Relaxed structures from a DFT study of an O vacancy holding one H in amorphous In-Ga-Sn-Zn oxide (In:Ga:Sn:Zn = 2:1:1:2)

They can include metastable forms and reference structures, such as a clean host or a free molecule. Learned potentials proposed many of the starting structures, and made any amorphous part.

A periodic cell (Ga10HIn20O84Sn10Zn20, charge -1), relaxed in r2SCAN:
145
Lattice="12.1197 0 0 0 12.1197 0 0 0 12.1197" pbc="T T T"
In 1.391 3.023 0.209
O 6.947 7.166 0.238
Ga 8.861 7.234 0.164
In 7.624 11.286 0.231
Zn 2.108 0.027 0.307
O 4.621 5.412 0.431
Zn 0.136 6.809 0.405
Zn 5.619 8.497 0.427
O 9.019 9.197 0.489
O 11.468 3.065 0.669
O 4.659 11.751 0.744
O 6.989 1.172 0.766
Zn 4.995 1.563 0.86
O 2.099 6.978 1.153
Zn 8.164 2.851 1.41
O 2.3 10.399 1.461
O 6.847 4.478 1.551
O 11.79 8.275 1.789
Ga 0.426 9.995 1.821
O 9.557 1.311 1.886
O 9.25 6.766 1.919
Ga 4.975 4.415 1.956
Zn 2.752 8.531 1.973
O 10.973 11.04 1.996
O 2.036 3.806 2.056
Ga 11.005 4 2.13
O 4.784 8.845 2.185
Ga 9.432 9.955 2.167
O 7.824 10.84 2.228
O 11.858 5.628 2.344
Zn 4.161 10.791 2.292
O 4.752 2.67 2.405
O 1.154 0.962 2.692
O 9.259 4.045 2.71
Zn 1.821 5.707 2.651
Zn 7.868 5.673 2.797
Zn 8.009 0.503 2.906
In 11.079 0.764 3.2
O 4.29 5.642 3.16
Sn 10.807 7.219 3.167
Sn 1.445 2.766 3.64
O 11.529 2.943 3.655
O 9.746 9.02 3.71
O 0.91 10.109 3.699
Zn 5.009 1.45 3.914
O 6.852 7.106 3.925
Sn 4.87 7.649 3.871
O 2.796 7.896 3.858
O 4.051 11.876 3.867
O 7.037 1.311 4.332
O 9.31 11.971 4.441
In 1.851 11.922 4.47
O 1.758 4.603 4.575
O 9.642 6.377 4.649
In 9.711 4.156 4.791
O 7.515 4.599 4.804
O 12.073 7.489 4.758
Zn 8.357 8.017 4.917
O 11.88 0.11 5.029
In 3.805 4.667 5.001
O 4.759 2.865 5.25
Sn 1.457 8.828 5.178
O 2.108 1.839 5.281
In 10.495 10.45 5.316
Zn 6.678 3.01 5.424
O 5.021 9.024 5.396
Zn 4.574 10.877 5.536
O 4.822 6.387 5.587
Ga 6.658 5.971 5.719
O 2.568 10.507 5.931
Sn 8.317 0.688 6.01
O 9.438 2.559 6.138
O 11.302 4.757 6.119
O 12.113 9.73 6.341
In 10.84 7.036 6.441
O 9.436 8.939 6.36
O 2.133 7.602 6.612
Zn 11.645 0.925 6.726
In 1.121 4.208 6.681
O 7.439 7.299 6.69
Zn 4.077 7.914 6.698
O 7.231 11.158 6.775
O 4.376 0.219 6.871
Zn 3.795 2.148 6.905
O 6.908 1.78 6.959
O 3.195 4.273 7.011
O 9.887 12.106 7.192
O 6.311 4.935 7.336
O 0.055 2.556 7.672
In 10.316 3.783 7.821
In 7.837 9.201 7.776
O 9.794 5.934 7.887
In 2.794 11.334 8.039
O 0.593 11.865 8.098
In 6.043 0.119 8.201
O 11.808 7.898 8.222
Ga 0.039 9.894 8.168
O 1.031 5.514 8.349
Zn 6.896 3.057 8.398
Sn 4.535 5.07 8.449
O 3.916 7.037 8.419
Ga 1.577 7.366 8.402
O 4.949 2.997 8.47
In 7.799 6.106 8.545
O 1.799 9.498 8.732
O 2.664 1.261 8.79
O 8.464 3.923 8.995
O 4.7 10.556 8.957
H 8.308 10.549 9.117
Sn 9.495 11.924 9.224
O 7.781 0.895 9.343
Sn 0.68 1.335 9.425
Zn 10.414 7.17 9.412
O 8.574 7.904 9.369
In 5.43 8.348 9.422
O 10.815 10.302 9.364
O 10.747 1.324 9.727
O 10.976 4.377 9.821
O 6.032 5.99 9.793
Ga 0.669 4.758 9.968
O 3.441 4.689 10.074
O 5.315 0.819 10.223
In 3.865 2.524 10.204
O 1.355 3.055 10.184
O 1.598 7.328 10.305
Ga 9.396 4.063 10.648
O 2.72 11.222 10.779
Zn 7.143 1.843 10.941
In 2.041 9.27 10.879
Sn 4.686 11.197 10.925
O 5.987 3.375 11.115
O 4.079 8.341 11.219
In 10.597 9.6 11.31
O 8.525 5.491 11.373
O 10.627 7.384 11.367
O 6.283 10.054 11.386
O 9.476 11.622 11.367
In 3.024 6.239 11.476
O 0.549 0.895 11.561
O 8.926 2.647 11.666
O 1.047 5.163 11.72
Sn 6.469 5.261 11.68
In 10.568 1.269 12.015
O 0.374 9.907 11.962
O 3.18 1.873 12.09

A periodic cell (Ga10HIn20O84Sn10Zn20, charge -1), relaxed in HSE06:
145
Lattice="12.1197 0 0 0 12.1197 0 0 0 12.1197" pbc="T T T"
In 1.382 3.041 0.194
O 6.957 7.173 0.214
Ga 8.868 7.229 0.165
In 7.681 11.301 0.236
Zn 2.195 0.058 0.295
O 4.634 5.419 0.417
Zn 0.141 6.824 0.395
Zn 5.615 8.492 0.427
O 9.044 9.197 0.481
O 6.976 1.145 0.739
O 11.475 3.054 0.684
O 4.442 11.836 0.726
Zn 4.994 1.608 0.823
O 2.107 6.943 1.148
Zn 8.173 2.847 1.399
O 2.289 10.326 1.444
O 6.861 4.493 1.54
O 11.808 8.255 1.813
Ga 0.436 9.978 1.817
O 9.568 1.294 1.891
Ga 4.997 4.435 1.95
O 9.258 6.777 1.924
Zn 2.747 8.485 2.002
O 10.99 11.02 2.012
O 2.005 3.766 2.067
Ga 11.01 3.979 2.149
O 4.782 8.835 2.197
Ga 9.455 9.934 2.161
O 7.858 10.834 2.222
Zn 4.131 10.779 2.277
O 4.783 2.689 2.389
O 11.844 5.613 2.367
Zn 1.792 5.66 2.62
O 1.147 0.945 2.714
O 9.267 4.035 2.726
Zn 7.878 5.675 2.798
Zn 8.041 0.473 2.946
In 11.092 0.745 3.198
O 4.301 5.641 3.162
Sn 10.812 7.212 3.177
Sn 1.431 2.741 3.653
O 11.529 2.918 3.663
O 9.756 9.014 3.712
O 0.936 10.099 3.704
Zn 5.003 1.454 3.893
O 6.842 7.107 3.926
Sn 4.87 7.65 3.879
O 2.805 7.898 3.893
O 4.049 11.868 3.859
O 7.041 1.295 4.345
In 1.843 11.91 4.478
O 9.31 11.969 4.48
O 1.758 4.565 4.585
O 9.646 6.377 4.647
In 9.702 4.162 4.799
O 7.515 4.603 4.81
O 12.06 7.502 4.775
Zn 8.351 8.018 4.917
O 11.871 0.098 5.028
In 3.796 4.67 4.993
O 4.761 2.879 5.23
Sn 1.45 8.832 5.188
O 2.119 1.811 5.266
In 10.486 10.439 5.318
Zn 6.685 2.996 5.404
O 5.016 9.023 5.388
Zn 4.549 10.877 5.531
O 4.821 6.379 5.575
Ga 6.653 5.973 5.714
O 2.556 10.512 5.947
Sn 8.319 0.692 6.036
O 9.409 2.582 6.142
O 11.299 4.753 6.116
O 12.103 9.74 6.341
In 10.824 7.039 6.44
O 9.422 8.945 6.362
O 2.12 7.623 6.627
Zn 11.658 0.913 6.735
In 1.115 4.219 6.689
O 7.434 7.3 6.683
Zn 4.066 7.905 6.681
O 7.256 11.168 6.808
O 4.377 0.213 6.893
Zn 3.818 2.149 6.883
O 6.906 1.775 6.967
O 3.189 4.289 7.001
O 9.884 0.019 7.216
O 6.304 4.944 7.333
O 0.049 2.565 7.668
In 10.312 3.791 7.811
In 7.836 9.197 7.795
O 9.777 5.927 7.861
In 2.797 11.343 8.062
O 0.599 11.875 8.112
In 6.049 0.114 8.21
O 11.796 7.9 8.213
Ga 0.041 9.905 8.166
O 1.023 5.522 8.347
Zn 6.883 3.091 8.367
Sn 4.532 5.081 8.44
O 3.945 7.036 8.404
Ga 1.553 7.377 8.403
O 4.935 3.017 8.457
In 7.791 6.115 8.529
O 1.789 9.508 8.737
O 2.652 1.26 8.814
O 8.466 3.922 8.985
O 4.704 10.583 8.979
H 8.324 10.54 9.145
Sn 9.502 11.925 9.23
O 7.782 0.862 9.362
Sn 0.682 1.335 9.437
Zn 10.408 7.154 9.403
O 8.582 7.89 9.354
In 5.424 8.35 9.409
O 10.814 10.305 9.36
O 10.764 1.305 9.744
O 10.957 4.395 9.807
O 6.044 5.97 9.782
Ga 0.649 4.76 9.958
O 3.444 4.699 10.058
O 5.306 0.841 10.218
In 3.859 2.543 10.177
O 1.322 3.064 10.176
O 1.62 7.336 10.298
Ga 9.382 4.062 10.636
O 2.72 11.21 10.756
Zn 7.153 1.849 10.935
In 2.051 9.271 10.881
Sn 4.679 11.234 10.929
O 6.012 3.389 11.112
O 4.087 8.331 11.207
In 10.604 9.59 11.291
O 8.527 5.482 11.385
O 10.624 7.383 11.361
O 9.505 11.625 11.372
In 3.031 6.235 11.464
O 6.242 10.132 11.495
O 0.576 0.898 11.565
O 8.948 2.643 11.666
O 1.041 5.169 11.703
Sn 6.477 5.27 11.668
In 10.592 1.274 12.011
O 0.367 9.85 11.955
O 3.185 1.969 12.056

A periodic cell (Ga10HIn20O84Sn10Zn20, charge +1), relaxed in r2SCAN:
145
Lattice="12.1197 0 0 0 12.1197 0 0 0 12.1197" pbc="T T T"
Ga 8.901 7.239 0.12
In 7.728 11.382 0.051
In 1.46 3.017 0.258
O 6.989 7.157 0.28
O 4.653 5.286 0.351
Zn 0.223 6.793 0.372
Zn 5.693 8.535 0.437
O 9.034 9.185 0.384
Zn 2.148 12.095 0.379
O 6.935 1.204 0.626
O 11.542 3.047 0.76
O 4.394 11.821 0.781
Zn 4.965 1.558 0.904
O 2.165 6.941 1.149
Zn 8.169 2.811 1.394
O 6.895 4.444 1.398
O 2.242 10.397 1.613
O 11.842 8.243 1.73
O 9.365 6.666 1.8
Ga 0.387 9.994 1.836
O 9.498 1.312 1.913
Ga 5.029 4.406 1.934
Zn 2.733 8.526 1.956
O 10.952 11.053 2.02
O 2.127 3.75 2.12
O 4.776 8.831 2.133
Ga 9.402 9.972 2.054
O 7.823 10.894 2.077
Ga 11.002 4.014 2.175
Zn 4.227 10.74 2.334
O 4.901 2.675 2.442
O 11.931 5.6 2.35
Zn 1.884 5.661 2.621
Zn 7.908 5.665 2.642
O 1.12 0.961 2.705
O 9.24 4.044 2.722
Zn 8.006 0.423 3.009
O 4.283 5.618 3.129
Sn 10.869 7.18 3.122
In 11.042 0.814 3.236
O 9.725 8.95 3.537
Sn 1.434 2.746 3.687
O 11.518 2.964 3.712
O 6.85 6.958 3.793
Sn 4.883 7.619 3.803
O 2.791 7.904 3.836
O 0.684 10.065 3.782
O 4.048 11.897 3.849
Zn 5.012 1.462 3.96
In 1.846 11.885 4.418
O 7.048 1.248 4.463
O 9.335 11.897 4.476
O 1.715 4.586 4.605
O 9.653 6.342 4.571
Zn 8.367 7.929 4.683
In 9.655 4.165 4.817
O 12.025 7.487 4.797
O 11.9 0.126 5.032
O 7.504 4.477 4.969
In 3.788 4.68 4.995
In 10.702 10.334 5.022
Sn 1.462 8.78 5.191
O 5.162 9.076 5.163
O 2.168 1.778 5.28
O 4.758 2.873 5.301
Zn 4.578 10.859 5.482
Zn 6.651 2.916 5.633
O 4.837 6.411 5.573
Ga 6.647 5.915 5.7
O 2.578 10.485 5.887
Sn 8.391 0.693 6.049
O 9.52 2.475 6.051
O 9.46 8.972 6.151
O 11.145 4.829 6.304
O 0.008 9.717 6.366
In 10.714 7.106 6.479
O 7.51 7.285 6.499
O 2.242 7.626 6.596
In 1.05 4.321 6.678
Zn 4.178 7.988 6.691
Zn 11.694 0.846 6.753
Zn 3.687 2.075 6.841
O 7.239 11.207 6.807
O 4.4 0.139 6.886
O 3.123 4.398 6.97
O 7.057 1.766 7.218
In 7.682 9.257 7.234
O 9.875 0.084 7.329
O 6.282 5.067 7.471
H 5.415 8.766 7.528
O 0.114 2.529 7.648
In 10.346 3.552 7.822
In 2.799 11.254 8.016
O 9.626 6.273 8.086
In 6.034 0.139 8.246
O 11.876 7.856 8.23
Ga 12.093 9.819 8.18
O 0.494 11.792 8.209
O 4.807 3.02 8.347
Sn 4.414 5.114 8.422
O 1.057 5.546 8.389
Ga 1.7 7.378 8.414
Zn 6.771 3.283 8.527
O 3.744 7.046 8.526
In 7.678 6.379 8.608
O 2.641 1.179 8.714
O 1.79 9.49 8.743
O 8.617 3.703 8.909
O 7.42 8.455 9.123
O 4.768 10.531 9.074
O 10.554 10.161 9.255
Sn 9.662 11.995 9.31
Sn 0.723 1.281 9.466
Zn 10.857 6.707 9.499
In 5.295 8.382 9.463
O 7.747 0.227 9.714
O 10.796 1.462 9.771
O 11.024 4.58 9.805
O 5.894 6.211 9.824
Ga 0.789 4.714 9.98
In 3.771 2.515 10.091
O 3.398 4.678 10.071
O 5.3 0.914 10.19
O 1.396 3.003 10.184
O 1.553 7.34 10.378
O 6.316 3.562 10.599
Ga 9.393 4.1 10.558
O 2.72 11.239 10.776
Zn 7.178 1.869 10.887
In 2.069 9.28 10.887
O 8.501 5.655 11.034
Sn 4.686 11.299 10.974
O 10.65 7.387 11.296
O 4.085 8.336 11.252
In 10.677 9.556 11.273
O 9.708 11.619 11.408
In 3.071 6.249 11.469
O 6.231 10.134 11.497
O 0.616 0.895 11.598
Sn 6.491 5.318 11.589
O 8.993 2.706 11.654
O 1.105 5.116 11.742
O 3.279 1.999 12.044
O 0.409 9.965 11.95
In 10.639 1.32 12.092

A periodic cell (Ga10HIn20O84Sn10Zn20, charge +1), relaxed in HSE06:
145
Lattice="12.1197 0 0 0 12.1197 0 0 0 12.1197" pbc="T T T"
Ga 8.918 7.241 0.126
In 7.735 11.405 0.073
In 1.466 3.019 0.251
O 4.677 5.299 0.336
Zn 0.239 6.826 0.334
O 7.007 7.166 0.271
Zn 5.698 8.537 0.427
O 9.06 9.184 0.388
Zn 2.145 12.067 0.378
O 6.942 1.211 0.611
O 11.567 3.024 0.787
O 4.355 11.848 0.776
Zn 4.96 1.577 0.88
O 2.177 6.921 1.131
Zn 8.186 2.821 1.383
O 6.91 4.464 1.383
O 2.238 10.363 1.613
O 9.38 6.68 1.81
O 11.874 8.216 1.759
Ga 0.391 9.973 1.848
O 9.521 1.308 1.923
Ga 5.053 4.427 1.923
Zn 2.738 8.491 1.974
O 10.964 11.034 2.034
O 2.11 3.711 2.134
O 4.775 8.819 2.134
Ga 9.415 9.962 2.055
O 7.849 10.897 2.08
Ga 11.012 3.988 2.199
Zn 4.209 10.738 2.319
O 4.928 2.692 2.417
O 11.92 5.579 2.387
Zn 1.852 5.619 2.566
Zn 7.919 5.675 2.629
O 1.115 0.943 2.728
O 9.252 4.043 2.739
Zn 8.041 0.41 3.035
O 4.292 5.619 3.125
Sn 10.878 7.17 3.134
In 11.056 0.797 3.24
O 9.739 8.944 3.537
Sn 1.423 2.722 3.701
O 11.522 2.938 3.725
O 6.841 6.955 3.79
Sn 4.884 7.622 3.803
O 0.695 10.057 3.794
O 4.046 11.893 3.844
Zn 5.005 1.47 3.93
O 2.801 7.92 3.862
In 1.844 11.874 4.427
O 7.054 1.237 4.47
O 9.341 11.89 4.509
O 1.705 4.544 4.625
O 9.66 6.343 4.579
Zn 8.366 7.924 4.675
In 9.64 4.178 4.83
O 12.011 7.497 4.814
O 11.898 0.111 5.032
O 7.505 4.49 4.993
In 3.769 4.686 4.981
In 10.702 10.321 5.02
O 5.165 9.076 5.147
Sn 1.453 8.781 5.201
O 2.183 1.752 5.266
O 4.756 2.891 5.268
Zn 4.561 10.855 5.475
Zn 6.652 2.907 5.605
O 4.825 6.405 5.556
Ga 6.633 5.926 5.695
O 2.567 10.486 5.898
O 9.495 2.482 6.038
Sn 8.388 0.7 6.061
O 9.455 8.971 6.147
O 11.124 4.827 6.332
O 12.117 9.72 6.371
In 10.703 7.11 6.489
O 7.466 7.318 6.487
O 2.224 7.64 6.607
In 1.038 4.322 6.686
Zn 4.16 7.975 6.673
Zn 11.707 0.81 6.767
Zn 3.716 2.072 6.806
O 7.25 11.22 6.824
O 4.397 0.132 6.906
O 3.116 4.404 6.956
O 7.045 1.767 7.212
In 7.69 9.277 7.219
O 9.862 0.121 7.354
O 6.264 5.09 7.478
H 5.341 8.806 7.537
O 0.116 2.522 7.636
In 10.351 3.497 7.807
In 2.806 11.25 8.027
O 9.577 6.343 8.091
O 11.875 7.853 8.232
Ga 12.096 9.816 8.184
O 0.495 11.79 8.225
In 6.037 0.144 8.252
O 4.795 3.022 8.337
Sn 4.396 5.102 8.409
O 1.066 5.535 8.395
Ga 1.691 7.365 8.418
Zn 6.778 3.309 8.509
O 3.731 7.018 8.523
In 7.636 6.437 8.582
O 2.628 1.15 8.754
O 1.787 9.497 8.751
O 8.648 3.66 8.892
O 7.367 8.496 9.088
O 4.771 10.55 9.093
O 10.56 10.183 9.268
Sn 9.66 12.005 9.321
In 5.255 8.385 9.437
Sn 0.725 1.261 9.487
Zn 10.83 6.71 9.496
O 7.755 0.24 9.708
O 10.813 1.444 9.782
O 11.011 4.599 9.789
O 5.903 6.233 9.823
Ga 0.763 4.702 9.979
In 3.756 2.505 10.065
O 3.418 4.663 10.067
O 5.3 0.923 10.189
O 1.371 2.995 10.181
O 1.566 7.338 10.383
Ga 9.381 4.108 10.536
O 6.377 3.592 10.574
O 2.734 11.213 10.792
Zn 7.195 1.882 10.883
In 2.076 9.271 10.883
O 8.515 5.657 11.046
Sn 4.691 11.318 10.98
O 4.091 8.333 11.234
O 10.653 7.406 11.293
In 10.678 9.572 11.273
O 9.701 11.633 11.416
In 3.081 6.234 11.452
O 6.224 10.181 11.543
O 0.62 0.881 11.598
Sn 6.507 5.338 11.573
O 9.025 2.718 11.656
O 1.107 5.109 11.732
O 3.284 2.042 12.017
O 0.411 9.919 11.955
In 10.647 1.33 12.092

A periodic cell (Ga10HIn20O84Sn10Zn20, charge +1), relaxed in r2SCAN:
145
Lattice="12.1197 0 0 0 12.1197 0 0 0 12.1197" pbc="T T T"
In 10.677 1.233 0.017
In 7.709 11.341 0.037
Ga 8.956 7.177 0.137
In 1.475 2.985 0.223
O 7.024 7.155 0.283
Zn 2.125 12.01 0.34
O 4.69 5.279 0.364
Zn 0.224 6.747 0.427
O 9.047 9.158 0.379
Zn 5.724 8.508 0.545
O 6.886 1.142 0.62
O 11.527 3.057 0.68
O 4.272 11.857 0.73
Zn 4.954 1.585 0.88
O 2.199 6.903 1.241
Zn 8.185 2.789 1.4
O 6.883 4.394 1.451
O 2.269 10.305 1.557
O 11.933 8.241 1.776
O 9.517 1.298 1.941
Ga 5.029 4.392 1.949
O 9.362 6.731 1.874
Ga 0.413 9.997 1.856
Ga 9.438 9.971 2.026
O 10.986 11.068 2.008
O 2.107 3.685 2.1
Ga 11.016 3.987 2.124
Zn 2.775 8.471 2.064
O 7.841 10.869 2.071
O 4.837 8.884 2.244
O 11.926 5.584 2.322
Zn 4.154 10.786 2.31
O 4.837 2.661 2.46
Zn 1.858 5.563 2.611
Zn 7.918 5.644 2.616
O 9.265 4.045 2.69
O 1.137 0.917 2.772
Zn 8.001 0.415 2.983
O 4.322 5.646 3.138
Sn 10.913 7.186 3.124
In 11.051 0.795 3.267
O 9.805 8.985 3.523
Sn 1.446 2.721 3.699
O 11.533 2.95 3.67
O 6.9 7.034 3.724
O 0.762 10.093 3.8
Sn 4.979 7.631 3.87
O 4.055 11.861 3.896
Zn 5.025 1.445 3.954
O 2.953 8.052 4.005
O 7.053 1.302 4.407
In 1.83 11.893 4.52
O 9.32 11.936 4.471
O 1.761 4.579 4.567
O 9.695 6.335 4.566
Zn 8.44 7.905 4.583
In 9.711 4.154 4.768
O 12.061 7.482 4.795
O 7.516 4.471 4.898
In 3.823 4.68 4.972
O 11.872 0.121 5.092
In 10.627 10.367 5.084
Sn 1.436 8.806 5.239
O 2.136 1.799 5.345
O 4.735 2.855 5.31
O 5.304 9.067 5.531
Zn 6.633 2.933 5.593
O 4.918 6.399 5.573
Zn 4.561 10.89 5.552
Ga 6.714 5.847 5.762
Sn 8.39 0.774 6.028
O 9.562 2.51 6.043
O 2.583 10.462 5.971
O 9.358 9.01 6.105
O 11.264 4.822 6.171
In 10.695 7.071 6.449
O 7.58 7.263 6.413
O 12.069 9.691 6.383
Zn 4.049 7.929 6.632
O 7.133 11.341 6.632
In 1.109 4.326 6.69
O 2.124 7.596 6.67
In 7.314 9.325 6.724
Zn 11.6 0.972 6.758
O 4.363 0.16 6.936
Zn 3.699 2.077 6.877
O 3.17 4.561 6.957
O 7.053 1.829 7.195
O 9.833 0.103 7.336
O 6.404 5.117 7.528
O 0.063 2.602 7.693
In 10.302 3.796 7.8
O 9.573 5.934 7.864
In 2.754 11.274 8.099
In 6.049 0.171 8.218
Ga 12.025 9.888 8.187
O 0.504 11.842 8.187
O 4.844 3.097 8.304
O 11.68 7.851 8.268
Sn 4.516 5.207 8.398
O 1.017 5.56 8.391
O 4.04 7.207 8.398
Ga 1.464 7.42 8.433
Zn 6.844 3.344 8.543
In 7.74 6.705 8.572
O 6.986 8.714 8.643
O 2.651 1.252 8.712
O 1.667 9.474 8.767
O 8.703 3.416 9.033
O 4.698 10.468 9.025
O 10.541 10.204 9.274
Sn 9.643 12.024 9.324
Sn 0.727 1.363 9.425
Zn 10.55 6.722 9.514
O 7.717 0.191 9.703
In 5.257 8.407 9.659
H 8.917 7.525 9.835
O 10.845 1.405 9.861
O 10.983 4.658 9.857
O 6.037 6.279 9.881
Ga 0.733 4.781 10.008
O 3.466 4.799 10.014
O 5.281 0.903 10.128
In 3.837 2.622 10.059
O 1.399 3.077 10.166
O 1.623 7.317 10.34
O 6.292 3.539 10.608
Ga 9.44 3.969 10.643
O 2.699 11.214 10.692
Zn 7.197 1.852 10.884
In 2.034 9.257 10.92
Sn 4.661 11.316 10.93
In 10.672 9.501 11.25
O 8.595 5.418 11.397
O 10.757 7.329 11.407
O 4.039 8.313 11.393
O 9.68 11.586 11.419
In 3.082 6.227 11.531
O 6.166 10.104 11.498
O 0.697 0.933 11.636
Sn 6.543 5.289 11.614
O 8.987 2.552 11.696
O 1.151 5.126 11.764
O 0.387 9.996 11.949
O 3.373 2.15 11.989

A periodic cell (Ga10HIn20O84Sn10Zn20, charge +1), relaxed in HSE06:
145
Lattice="12.1197 0 0 0 12.1197 0 0 0 12.1197" pbc="T T T"
In 10.68 1.247 0.012
Ga 8.969 7.185 0.141
In 7.713 11.361 0.061
In 1.48 2.981 0.215
O 4.711 5.292 0.35
O 7.041 7.161 0.285
Zn 2.102 11.966 0.319
Zn 0.225 6.749 0.428
O 9.075 9.161 0.386
Zn 5.726 8.51 0.54
O 6.893 1.148 0.605
O 11.55 3.037 0.708
O 4.25 11.871 0.715
Zn 4.946 1.593 0.854
O 2.21 6.89 1.224
Zn 8.201 2.804 1.395
O 6.897 4.415 1.438
O 2.268 10.28 1.553
O 11.961 8.222 1.808
Ga 5.05 4.407 1.937
O 9.382 6.742 1.878
Ga 0.421 9.98 1.871
O 9.537 1.294 1.95
Ga 9.454 9.964 2.03
O 11.001 11.051 2.024
O 2.088 3.651 2.11
Ga 11.028 3.971 2.144
Zn 2.776 8.445 2.086
O 7.867 10.872 2.076
O 4.83 8.874 2.249
O 11.922 5.577 2.337
Zn 4.133 10.79 2.297
O 4.867 2.673 2.433
Zn 1.85 5.532 2.572
Zn 7.926 5.665 2.602
O 9.279 4.049 2.702
O 1.125 0.907 2.799
Zn 8.031 0.405 3.01
O 4.328 5.641 3.133
Sn 10.921 7.181 3.137
In 11.063 0.781 3.27
O 9.821 8.983 3.529
Sn 1.434 2.704 3.71
O 11.534 2.934 3.684
O 6.895 7.052 3.71
O 0.799 10.086 3.804
Zn 5.022 1.453 3.929
Sn 4.985 7.634 3.869
O 4.052 11.86 3.893
O 2.964 8.052 4.032
O 7.055 1.292 4.42
In 1.822 11.886 4.531
O 9.322 11.942 4.505
O 1.757 4.545 4.579
O 9.702 6.335 4.568
Zn 8.438 7.897 4.581
In 9.693 4.158 4.775
O 12.049 7.492 4.812
O 7.514 4.483 4.916
In 3.811 4.684 4.958
O 11.863 0.105 5.092
In 10.602 10.362 5.098
Sn 1.427 8.812 5.25
O 2.143 1.779 5.332
O 4.733 2.871 5.284
O 5.306 9.067 5.524
Zn 4.539 10.887 5.548
Zn 6.633 2.927 5.576
O 4.918 6.39 5.55
Ga 6.704 5.845 5.783
Sn 8.382 0.782 6.047
O 9.531 2.525 6.045
O 2.567 10.467 5.985
O 9.331 9.012 6.099
O 11.255 4.818 6.176
In 10.681 7.066 6.45
O 7.557 7.272 6.418
O 12.053 9.7 6.38
Zn 4.039 7.91 6.609
In 1.1 4.33 6.691
O 2.112 7.62 6.684
In 7.302 9.33 6.731
O 7.144 11.343 6.66
Zn 11.598 0.954 6.766
Zn 3.721 2.061 6.846
O 3.16 4.579 6.94
O 4.36 0.145 6.959
O 7.037 1.831 7.196
O 9.818 0.126 7.356
O 6.381 5.117 7.536
O 0.056 2.605 7.689
In 10.3 3.799 7.792
O 9.554 5.94 7.853
In 2.753 11.269 8.115
In 6.051 0.174 8.224
Ga 12.017 9.903 8.184
O 0.494 11.849 8.194
O 4.817 3.093 8.295
O 11.665 7.855 8.256
Sn 4.498 5.194 8.379
O 1.013 5.557 8.388
O 4.077 7.187 8.37
Ga 1.432 7.421 8.428
Zn 6.845 3.358 8.538
In 7.735 6.726 8.572
O 6.974 8.722 8.64
O 2.63 1.225 8.741
O 1.646 9.485 8.773
O 8.718 3.411 9.022
O 4.694 10.459 9.041
O 10.544 10.223 9.288
Sn 9.638 12.03 9.335
Sn 0.716 1.362 9.426
Zn 10.534 6.728 9.511
In 5.246 8.393 9.638
O 7.723 0.212 9.697
H 8.909 7.541 9.833
O 10.85 1.389 9.869
O 10.976 4.67 9.85
O 6.061 6.296 9.883
In 3.814 2.607 10.032
Ga 0.721 4.776 10.003
O 3.481 4.794 10.006
O 5.271 0.893 10.121
O 1.38 3.074 10.161
O 1.649 7.313 10.319
O 6.341 3.562 10.589
Ga 9.429 3.983 10.629
O 2.713 11.18 10.698
Zn 7.212 1.864 10.886
In 2.039 9.24 10.909
Sn 4.666 11.314 10.931
In 10.677 9.514 11.252
O 8.604 5.431 11.394
O 10.763 7.348 11.406
O 4.05 8.306 11.371
O 9.671 11.601 11.428
In 3.091 6.215 11.517
O 6.169 10.139 11.531
O 0.699 0.93 11.625
Sn 6.557 5.307 11.602
O 9.013 2.572 11.701
O 1.156 5.124 11.752
O 3.382 2.201 11.966
O 0.395 9.959 11.952
